Relaxed surfaces of MgTaNb2O3 (P4/mmm)

Miller indices refer to the conventional cell with roughly a = 4.3 Å, c = 4.4 Å. A slab's termination, or an adsorbate's site, needn't be the most stable one. Unless it was free, the lattice is the bulk crystal's, which may come from another functional.

A (111) slab (6 Mg, 12 Nb, 18 O and 6 Ta atoms, net moment 0.2 μB), relaxed in r2SCAN with the first 14 atoms held:
42
Lattice="6.1439 0 0 -3.072 5.3597 0 0 0 28.7541" pbc="T T F"
O 3.071 0.032 12.488
O -1.536 2.713 12.488
O 1.536 2.712 12.488
Ta 0 1.83 13.747
Mg 3.072 1.83 13.747
Nb -1.536 4.509 13.747
Nb 1.536 4.509 13.747
O 1.536 0.947 15.007
O 4.608 0.947 15.007
O 3.073 3.627 15.007
Mg 0 0.065 16.266
Ta 3.072 0.065 16.266
Nb -1.536 2.744 16.266
Nb 1.536 2.744 16.266
Mg 3.072 5.334 7.237
O 1.604 0.886 7.629
O 4.54 0.886 7.629
O 3.072 3.489 7.592
Ta 3.072 0.167 8.773
Nb 1.68 2.595 8.77
Nb 4.464 2.595 8.77
O 0 1.922 10.059
O -1.46 4.426 10.063
O 1.46 4.426 10.062
Nb 1.642 0.986 11.108
Nb 4.503 0.985 11.109
Ta 3.072 3.457 11.085
Mg 0 3.611 11.264
O -0.001 1.68 17.539
O -1.658 4.633 17.538
O 1.654 4.632 17.536
Mg -0.002 3.636 18.537
Nb 1.592 1.009 18.911
Nb 4.549 1.009 18.911
Ta 3.07 3.592 18.907
O -1.318 2.913 19.8
O 1.314 2.913 19.8
O -0.002 5.159 19.786
Ta -0.002 1.73 21.102
Nb -1.682 4.667 21.132
Nb 1.678 4.667 21.132
Mg 3.07 1.906 22.217

A (111) slab (12 Mg, 24 Nb, 36 O and 12 Ta atoms, net moment 1.2 μB), relaxed in r2SCAN with the first 34 atoms held:
84
Lattice="6.1439 0 0 0 10.7194 0 0 0 30.0138" pbc="T T F"
O 3.071 0.032 12.488
O 1.536 2.712 12.488
O 4.608 2.713 12.488
O 6.143 5.392 12.488
O 1.536 8.072 12.488
O 4.608 8.071 12.488
Ta 0 1.83 13.747
Mg 3.072 1.83 13.747
Nb 1.536 4.509 13.747
Nb 4.608 4.509 13.747
Mg 0 7.189 13.747
Ta 3.072 7.189 13.747
Nb 1.536 9.869 13.747
Nb 4.608 9.869 13.747
O 1.536 0.947 15.007
O 4.608 0.947 15.007
O 3.073 3.627 15.007
O 1.536 6.307 15.007
O 4.608 6.306 15.007
O 0.001 8.987 15.007
Mg 0 0.065 16.266
Ta 3.072 0.065 16.266
Nb 1.536 2.744 16.266
Nb 4.608 2.744 16.266
Ta 0 5.424 16.266
Mg 3.072 5.424 16.266
Nb 1.536 8.104 16.266
Nb 4.608 8.104 16.266
O 6.143 1.862 17.526
O 1.536 4.542 17.526
O 4.608 4.541 17.525
O 3.071 7.222 17.526
O 1.536 9.901 17.525
O 4.608 9.902 17.526
Mg 0 10.356 7.436
Mg 3.072 5.594 7.6
O 1.544 0.856 7.704
O 4.6 0.856 7.705
O 3.072 3.599 7.715
Ta 3.072 0.149 8.767
Nb 1.672 2.595 8.758
Nb 4.472 2.595 8.758
Nb 1.397 7.927 8.815
Nb 4.746 7.927 8.815
Ta 0 5.573 8.87
O 0.001 1.906 10.081
O 1.447 4.356 10.126
O 4.697 4.356 10.126
O 1.649 9.815 10.118
O 4.495 9.814 10.117
O 3.072 7.386 10.174
Nb 1.633 0.988 11.125
Nb 4.51 0.987 11.126
Ta 3.072 3.47 11.102
Nb 1.473 6.317 11.097
Nb 4.67 6.317 11.096
Ta 0 8.867 11.062
Mg 0 3.583 11.293
Mg 3.072 9.01 11.314
Mg 3.071 9.071 18.612
Mg 6.143 3.582 18.686
Nb 1.634 1.009 18.783
Nb 4.507 1.008 18.786
Ta 3.071 3.564 18.819
Nb 1.494 6.359 18.891
Nb 4.65 6.36 18.89
Ta 6.142 8.917 18.873
O 6.143 5.141 19.831
O 1.756 8.297 19.787
O 4.386 8.298 19.788
O 1.421 2.815 19.93
O 4.721 2.814 19.93
O 3.073 10.666 19.896
Ta 3.073 7.125 21.065
Ta 0.001 1.724 21.178
Nb 1.332 9.935 21.166
Nb 4.813 9.934 21.168
Nb 1.627 4.779 21.262
Nb 4.516 4.78 21.262
O 3.072 3.741 22.213
Mg 0.001 7.264 22.21
O 1.463 0.973 22.268
O 4.681 0.973 22.265
Mg 3.072 1.901 22.624
